Relaxed structures from a DFT study of the reaction Cl* + H* → HCl(g) (recombinative desorption) at neighbouring atoms of two dimers in one row (Si-Cl and Si-H) on otherwise clean Si(001)-2×1, with one Sn atom just under the site

They can include metastable forms and reference structures, such as a clean host or a free molecule. Learned potentials proposed many of the starting structures, and made any amorphous part.

A slab (ClH33Si111Sn), relaxed in r2SCAN+rVV10 with the first 64 atoms held:
146
Lattice="15.3748 0 0 0 15.3748 0 0 0 25" pbc="T T F"
H 1.922 0.789 6
H 5.766 0.789 6
H 9.609 0.789 6
H 13.453 0.789 6
H 1.922 3.055 6
H 5.766 3.055 6
H 9.609 3.055 6
H 13.453 3.055 6
H 1.922 4.633 6
H 5.766 4.633 6
H 9.609 4.633 6
H 13.453 4.633 6
H 1.922 6.899 6
H 5.766 6.899 6
H 9.609 6.899 6
H 13.453 6.899 6
H 1.922 8.476 6
H 5.766 8.476 6
H 9.609 8.476 6
H 13.453 8.476 6
H 1.922 10.742 6
H 5.766 10.742 6
H 9.609 10.742 6
H 13.453 10.742 6
H 1.922 12.32 6
H 5.766 12.32 6
H 9.609 12.32 6
H 13.453 12.32 6
H 1.922 14.586 6
H 5.766 14.586 6
H 9.609 14.586 6
H 13.453 14.586 6
Si 1.922 1.922 6.968
Si 5.766 1.922 6.968
Si 9.609 1.922 6.968
Si 13.453 1.922 6.968
Si 1.922 5.766 6.968
Si 5.766 5.766 6.968
Si 9.609 5.766 6.968
Si 13.453 5.766 6.968
Si 1.922 9.609 6.968
Si 5.766 9.609 6.968
Si 9.609 9.609 6.968
Si 13.453 9.609 6.968
Si 1.922 13.453 6.968
Si 5.766 13.453 6.968
Si 9.609 13.453 6.968
Si 13.453 13.453 6.968
Si 0 1.922 8.327
Si 3.844 1.922 8.327
Si 7.687 1.922 8.327
Si 11.531 1.922 8.327
Si 0 5.766 8.327
Si 3.844 5.766 8.327
Si 7.687 5.766 8.327
Si 11.531 5.766 8.327
Si 0 9.609 8.327
Si 3.844 9.609 8.327
Si 7.687 9.609 8.327
Si 11.531 9.609 8.327
Si 0 13.453 8.327
Si 3.844 13.453 8.327
Si 7.687 13.453 8.327
Si 11.531 13.453 8.327
Si 3.905 0.004 9.678
Si 7.668 0 9.685
Si 11.59 -0.001 9.684
Si 15.364 0.001 9.678
Si 3.854 3.838 9.683
Si 7.628 3.848 9.693
Si 11.543 3.841 9.686
Si 15.305 3.842 9.679
Si 3.899 7.69 9.674
Si 7.681 7.691 9.706
Si 11.588 7.694 9.69
Si 15.355 7.687 9.681
Si 3.867 11.528 9.685
Si 7.632 11.527 9.684
Si 11.556 11.53 9.679
Si 15.321 11.531 9.676
Si 1.954 0 10.939
Si 9.633 0.015 10.949
Si 1.882 3.837 10.937
Si 1.946 7.684 10.936
Si 1.899 11.526 10.939
Si 9.593 11.515 10.939
Si 9.586 3.869 10.957
Si 9.655 7.705 10.988
Si 5.788 0.019 11.136
Si 13.489 0.002 11.125
Si 5.725 3.837 11.14
Si 13.421 3.845 11.14
Si 5.774 7.686 11.13
Si 13.482 7.673 11.139
Si 5.745 11.516 11.144
Si 13.438 11.528 11.126
Si 9.619 13.442 12.244
Si 1.923 1.919 12.27
Si 9.614 1.938 12.281
Si 1.867 5.761 12.257
Si 9.636 5.778 12.292
Si 1.93 9.604 12.266
Si 9.622 9.645 12.329
Si 1.924 13.45 12.26
Si 13.462 1.915 12.535
Si 5.638 5.766 12.517
Si 13.485 9.606 12.523
Si 5.731 13.461 12.516
Si 13.48 13.454 12.521
Si 5.777 1.929 12.573
Si 13.432 5.756 12.562
Si 5.761 9.59 12.559
Si 7.759 13.418 13.737
Si 3.736 1.818 13.811
Si 11.446 1.815 13.79
Si 0.102 2.024 13.802
Si 7.815 2.018 13.841
Si 0.076 5.652 13.804
Si 3.658 5.877 13.787
Si 11.425 5.855 13.831
Si 3.734 9.486 13.812
Si 11.511 9.456 13.829
Si 7.794 9.594 13.805
Si 0.117 9.711 13.794
Si 0.115 13.343 13.796
Si 11.453 13.548 13.754
Si 3.728 13.561 13.803
Sn 7.73 5.703 14.024
Si 0.991 -0.001 14.536
Si 8.722 -0.001 14.504
Si 2.821 3.838 14.538
Si 0.978 7.677 14.537
Si 2.855 11.523 14.533
Si 10.553 3.816 14.572
Si 10.745 11.495 14.553
Si 8.402 11.534 14.959
Si 8.581 7.845 15.171
Si 10.936 15.353 15.23
Si 3.214 0 15.265
Si 0.6 3.838 15.264
Si 3.197 7.678 15.274
Si 11.001 7.687 15.299
Si 0.631 11.527 15.255
Si 8.405 3.647 15.475
H 8.038 11.587 16.401
Cl 7.793 8.101 17.087

A slab (ClH33Si111Sn), relaxed in r2SCAN+rVV10 with the first 64 atoms held:
146
Lattice="15.3748 0 0 0 15.3748 0 0 0 25" pbc="T T F"
H 1.922 0.789 6
H 5.766 0.789 6
H 9.609 0.789 6
H 13.453 0.789 6
H 1.922 3.055 6
H 5.766 3.055 6
H 9.609 3.055 6
H 13.453 3.055 6
H 1.922 4.633 6
H 5.766 4.633 6
H 9.609 4.633 6
H 13.453 4.633 6
H 1.922 6.899 6
H 5.766 6.899 6
H 9.609 6.899 6
H 13.453 6.899 6
H 1.922 8.476 6
H 5.766 8.476 6
H 9.609 8.476 6
H 13.453 8.476 6
H 1.922 10.742 6
H 5.766 10.742 6
H 9.609 10.742 6
H 13.453 10.742 6
H 1.922 12.32 6
H 5.766 12.32 6
H 9.609 12.32 6
H 13.453 12.32 6
H 1.922 14.586 6
H 5.766 14.586 6
H 9.609 14.586 6
H 13.453 14.586 6
Si 1.922 1.922 6.968
Si 5.766 1.922 6.968
Si 9.609 1.922 6.968
Si 13.453 1.922 6.968
Si 1.922 5.766 6.968
Si 5.766 5.766 6.968
Si 9.609 5.766 6.968
Si 13.453 5.766 6.968
Si 1.922 9.609 6.968
Si 5.766 9.609 6.968
Si 9.609 9.609 6.968
Si 13.453 9.609 6.968
Si 1.922 13.453 6.968
Si 5.766 13.453 6.968
Si 9.609 13.453 6.968
Si 13.453 13.453 6.968
Si 0 1.922 8.327
Si 3.844 1.922 8.327
Si 7.687 1.922 8.327
Si 11.531 1.922 8.327
Si 0 5.766 8.327
Si 3.844 5.766 8.327
Si 7.687 5.766 8.327
Si 11.531 5.766 8.327
Si 0 9.609 8.327
Si 3.844 9.609 8.327
Si 7.687 9.609 8.327
Si 11.531 9.609 8.327
Si 0 13.453 8.327
Si 3.844 13.453 8.327
Si 7.687 13.453 8.327
Si 11.531 13.453 8.327
Si 3.87 0.003 9.685
Si 7.629 -0.001 9.682
Si 11.555 0 9.677
Si 15.33 0.001 9.67
Si 3.891 3.837 9.675
Si 7.668 3.844 9.69
Si 11.579 3.843 9.692
Si 15.34 3.842 9.689
Si 3.856 7.692 9.677
Si 7.656 7.695 9.711
Si 11.557 7.693 9.69
Si 15.316 7.686 9.675
Si 3.906 11.53 9.679
Si 7.662 11.528 9.681
Si 11.584 11.528 9.684
Si 15.361 11.528 9.684
Si 1.902 0.003 10.94
Si 9.591 0.014 10.934
Si 1.937 3.841 10.937
Si 1.889 7.69 10.938
Si 1.955 11.529 10.942
Si 9.625 11.526 10.943
Si 9.628 3.862 10.967
Si 9.624 7.71 10.998
Si 5.745 0.005 11.148
Si 13.446 0.006 11.108
Si 5.773 3.824 11.124
Si 5.729 7.694 11.127
Si 13.441 7.664 11.137
Si 5.786 11.526 11.141
Si 13.478 11.518 11.131
Si 13.464 3.849 11.157
Si 9.558 13.457 12.236
Si 1.929 1.922 12.269
Si 9.617 1.921 12.281
Si 1.862 5.765 12.256
Si 9.678 5.777 12.292
Si 1.934 9.608 12.271
Si 9.626 9.661 12.344
Si 1.931 13.454 12.263
Si 13.468 1.901 12.537
Si 5.609 5.753 12.48
Si 13.49 9.592 12.53
Si 5.764 13.453 12.543
Si 13.505 13.46 12.498
Si 5.779 1.926 12.572
Si 13.416 5.763 12.584
Si 5.757 9.599 12.555
Si 11.468 13.436 13.703
Si 0.112 1.806 13.8
Si 7.82 1.771 13.828
Si 3.741 2.032 13.811
Si 11.454 1.982 13.803
Si 3.652 5.647 13.783
Si 0.073 5.869 13.805
Si 11.524 9.432 13.85
Si 0.12 9.487 13.805
Si 7.785 9.627 13.799
Si 3.74 9.709 13.818
Si 3.742 13.346 13.8
Si 7.793 13.53 13.778
Si 0.124 13.561 13.8
Si 11.4 5.746 13.856
Sn 7.681 5.832 13.987
Si 2.861 0 14.54
Si 0.976 3.842 14.536
Si 2.828 7.687 14.542
Si 0.991 11.522 14.533
Si 10.464 15.371 14.536
Si 10.681 11.449 14.576
Si 8.818 3.682 14.685
Si 8.332 11.579 14.946
Si 11.051 3.813 15.241
Si 8.613 7.902 15.169
Si 3.198 3.843 15.27
Si 11.007 7.639 15.254
Si 0.608 7.676 15.272
Si 3.212 11.534 15.26
Si 8.253 15.317 15.269
Si 0.636 15.372 15.265
H 8.003 11.586 16.398
Cl 7.774 8.109 17.067

A slab (ClH33Si111Sn), relaxed in r2SCAN+rVV10 with the first 64 atoms held:
146
Lattice="15.3748 0 0 0 15.3748 0 0 0 25" pbc="T T F"
H 1.922 0.789 6
H 5.766 0.789 6
H 9.609 0.789 6
H 13.453 0.789 6
H 1.922 3.055 6
H 5.766 3.055 6
H 9.609 3.055 6
H 13.453 3.055 6
H 1.922 4.633 6
H 5.766 4.633 6
H 9.609 4.633 6
H 13.453 4.633 6
H 1.922 6.899 6
H 5.766 6.899 6
H 9.609 6.899 6
H 13.453 6.899 6
H 1.922 8.476 6
H 5.766 8.476 6
H 9.609 8.476 6
H 13.453 8.476 6
H 1.922 10.742 6
H 5.766 10.742 6
H 9.609 10.742 6
H 13.453 10.742 6
H 1.922 12.32 6
H 5.766 12.32 6
H 9.609 12.32 6
H 13.453 12.32 6
H 1.922 14.586 6
H 5.766 14.586 6
H 9.609 14.586 6
H 13.453 14.586 6
Si 1.922 1.922 6.968
Si 5.766 1.922 6.968
Si 9.609 1.922 6.968
Si 13.453 1.922 6.968
Si 1.922 5.766 6.968
Si 5.766 5.766 6.968
Si 9.609 5.766 6.968
Si 13.453 5.766 6.968
Si 1.922 9.609 6.968
Si 5.766 9.609 6.968
Si 9.609 9.609 6.968
Si 13.453 9.609 6.968
Si 1.922 13.453 6.968
Si 5.766 13.453 6.968
Si 9.609 13.453 6.968
Si 13.453 13.453 6.968
Si 0 1.922 8.327
Si 3.844 1.922 8.327
Si 7.687 1.922 8.327
Si 11.531 1.922 8.327
Si 0 5.766 8.327
Si 3.844 5.766 8.327
Si 7.687 5.766 8.327
Si 11.531 5.766 8.327
Si 0 9.609 8.327
Si 3.844 9.609 8.327
Si 7.687 9.609 8.327
Si 11.531 9.609 8.327
Si 0 13.453 8.327
Si 3.844 13.453 8.327
Si 7.687 13.453 8.327
Si 11.531 13.453 8.327
Si 3.873 0.002 9.691
Si 7.632 0.001 9.687
Si 11.552 0.001 9.682
Si 15.321 0 9.677
Si 3.888 3.836 9.67
Si 7.661 3.847 9.687
Si 11.579 3.844 9.687
Si 15.347 3.841 9.678
Si 3.852 7.694 9.677
Si 7.635 7.687 9.692
Si 11.545 7.69 9.684
Si 15.306 7.69 9.676
Si 3.915 11.533 9.679
Si 7.687 11.523 9.702
Si 11.592 11.526 9.689
Si 15.371 11.534 9.68
Si 1.898 0.001 10.94
Si 1.936 3.841 10.933
Si 1.884 7.696 10.933
Si 1.964 11.538 10.94
Si 9.591 15.356 10.944
Si 9.623 3.837 10.958
Si 9.592 7.694 10.964
Si 9.656 11.506 10.985
Si 5.765 3.818 11.118
Si 13.474 3.841 11.135
Si 5.726 7.71 11.127
Si 13.425 7.694 11.137
Si 5.794 11.542 11.142
Si 13.496 11.548 11.124
Si 13.436 15.371 11.126
Si 5.75 15.373 11.157
Si 1.858 5.769 12.245
Si 1.925 1.924 12.266
Si 9.621 1.908 12.274
Si 9.645 5.771 12.27
Si 1.931 9.614 12.265
Si 9.625 9.57 12.347
Si 9.601 13.447 12.279
Si 1.933 13.457 12.272
Si 13.464 1.911 12.533
Si 5.579 5.755 12.457
Si 13.456 5.765 12.537
Si 13.492 9.632 12.521
Si 13.459 13.462 12.541
Si 5.777 1.927 12.572
Si 5.759 9.623 12.555
Si 5.796 13.453 12.571
Si 7.818 1.748 13.827
Si 0.107 1.812 13.797
Si 3.736 2.035 13.806
Si 11.451 2.004 13.794
Si 3.639 5.653 13.779
Si 11.447 5.661 13.789
Si 0.08 5.876 13.802
Si 0.119 9.513 13.795
Si 3.736 9.726 13.812
Si 7.784 9.724 13.804
Si 11.524 9.783 13.83
Si 3.754 13.352 13.804
Si 11.435 13.363 13.789
Si 7.835 13.497 13.806
Si 0.109 13.565 13.799
Sn 7.635 5.787 13.972
Si 2.856 0.002 14.537
Si 0.975 3.844 14.531
Si 2.823 7.703 14.529
Si 0.996 11.541 14.539
Si 10.527 15.364 14.53
Si 10.799 7.753 14.579
Si 8.81 3.661 14.669
Si 8.471 11.598 15.024
Si 8.49 7.912 15.089
Si 0.632 0.002 15.259
Si 3.196 3.848 15.267
Si 11.046 3.817 15.279
Si 0.603 7.695 15.258
Si 3.217 11.543 15.265
Si 10.902 11.576 15.253
Si 8.31 15.313 15.26
H 7.841 11.571 16.376
Cl 8.114 8.034 17.122

A slab (ClH33Si111Sn), relaxed in r2SCAN+rVV10 with the first 64 atoms held:
146
Lattice="15.3748 0 0 0 15.3748 0 0 0 25" pbc="T T F"
H 1.922 0.789 6
H 5.766 0.789 6
H 9.609 0.789 6
H 13.453 0.789 6
H 1.922 3.055 6
H 5.766 3.055 6
H 9.609 3.055 6
H 13.453 3.055 6
H 1.922 4.633 6
H 5.766 4.633 6
H 9.609 4.633 6
H 13.453 4.633 6
H 1.922 6.899 6
H 5.766 6.899 6
H 9.609 6.899 6
H 13.453 6.899 6
H 1.922 8.476 6
H 5.766 8.476 6
H 9.609 8.476 6
H 13.453 8.476 6
H 1.922 10.742 6
H 5.766 10.742 6
H 9.609 10.742 6
H 13.453 10.742 6
H 1.922 12.32 6
H 5.766 12.32 6
H 9.609 12.32 6
H 13.453 12.32 6
H 1.922 14.586 6
H 5.766 14.586 6
H 9.609 14.586 6
H 13.453 14.586 6
Si 1.922 1.922 6.968
Si 5.766 1.922 6.968
Si 9.609 1.922 6.968
Si 13.453 1.922 6.968
Si 1.922 5.766 6.968
Si 5.766 5.766 6.968
Si 9.609 5.766 6.968
Si 13.453 5.766 6.968
Si 1.922 9.609 6.968
Si 5.766 9.609 6.968
Si 9.609 9.609 6.968
Si 13.453 9.609 6.968
Si 1.922 13.453 6.968
Si 5.766 13.453 6.968
Si 9.609 13.453 6.968
Si 13.453 13.453 6.968
Si 0 1.922 8.327
Si 3.844 1.922 8.327
Si 7.687 1.922 8.327
Si 11.531 1.922 8.327
Si 0 5.766 8.327
Si 3.844 5.766 8.327
Si 7.687 5.766 8.327
Si 11.531 5.766 8.327
Si 0 9.609 8.327
Si 3.844 9.609 8.327
Si 7.687 9.609 8.327
Si 11.531 9.609 8.327
Si 0 13.453 8.327
Si 3.844 13.453 8.327
Si 7.687 13.453 8.327
Si 11.531 13.453 8.327
Si 3.873 0.002 9.689
Si 7.633 0 9.687
Si 11.553 0 9.681
Si 15.325 0.001 9.674
Si 3.89 3.836 9.673
Si 7.668 3.845 9.691
Si 11.579 3.844 9.691
Si 15.343 3.842 9.684
Si 3.854 7.693 9.678
Si 7.643 7.687 9.698
Si 11.549 7.689 9.685
Si 15.309 7.687 9.677
Si 3.911 11.532 9.68
Si 7.672 11.529 9.687
Si 11.586 11.529 9.684
Si 15.365 11.532 9.681
Si 1.9 0.003 10.939
Si 1.937 3.842 10.935
Si 1.885 7.693 10.935
Si 1.959 11.533 10.941
Si 9.593 15.368 10.946
Si 9.628 3.849 10.969
Si 9.603 7.689 10.974
Si 9.635 11.516 10.955
Si 13.44 0.004 11.118
Si 5.771 3.82 11.122
Si 13.469 3.848 11.148
Si 5.729 7.702 11.128
Si 13.43 7.679 11.137
Si 5.791 11.535 11.142
Si 13.485 11.534 11.126
Si 5.75 0.004 11.154
Si 1.926 1.925 12.267
Si 9.624 1.912 12.281
Si 1.862 5.768 12.251
Si 9.667 5.771 12.291
Si 1.931 9.611 12.268
Si 9.628 9.608 12.304
Si 9.584 13.442 12.26
Si 1.933 13.457 12.266
Si 13.467 1.909 12.536
Si 5.596 5.753 12.47
Si 13.486 9.614 12.523
Si 13.484 13.462 12.519
Si 5.781 1.927 12.576
Si 13.434 5.766 12.566
Si 5.764 9.611 12.555
Si 5.782 13.455 12.558
Si 11.452 13.426 13.744
Si 0.109 1.811 13.799
Si 7.824 1.762 13.833
Si 3.738 2.037 13.809
Si 11.458 2.009 13.807
Si 3.646 5.652 13.782
Si 11.424 5.693 13.834
Si 0.078 5.874 13.803
Si 0.116 9.502 13.799
Si 11.482 9.62 13.779
Si 3.74 9.72 13.812
Si 7.807 9.67 13.786
Si 3.748 13.353 13.801
Si 7.819 13.518 13.795
Si 0.118 13.565 13.798
Sn 7.661 5.797 13.981
Si 2.856 0.004 14.536
Si 10.502 0.018 14.54
Si 0.976 3.845 14.535
Si 2.831 7.699 14.538
Si 0.994 11.532 14.533
Si 8.828 3.668 14.684
Si 10.786 11.538 14.943
Si 10.901 7.696 14.96
Si 8.388 11.588 14.988
Si 8.532 7.898 15.138
Si 0.632 0.001 15.262
Si 3.197 3.848 15.269
Si 11.06 3.816 15.282
Si 0.609 7.688 15.263
Si 3.216 11.54 15.26
Si 8.29 15.318 15.268
H 7.878 11.564 16.388
Cl 7.866 8.079 17.097
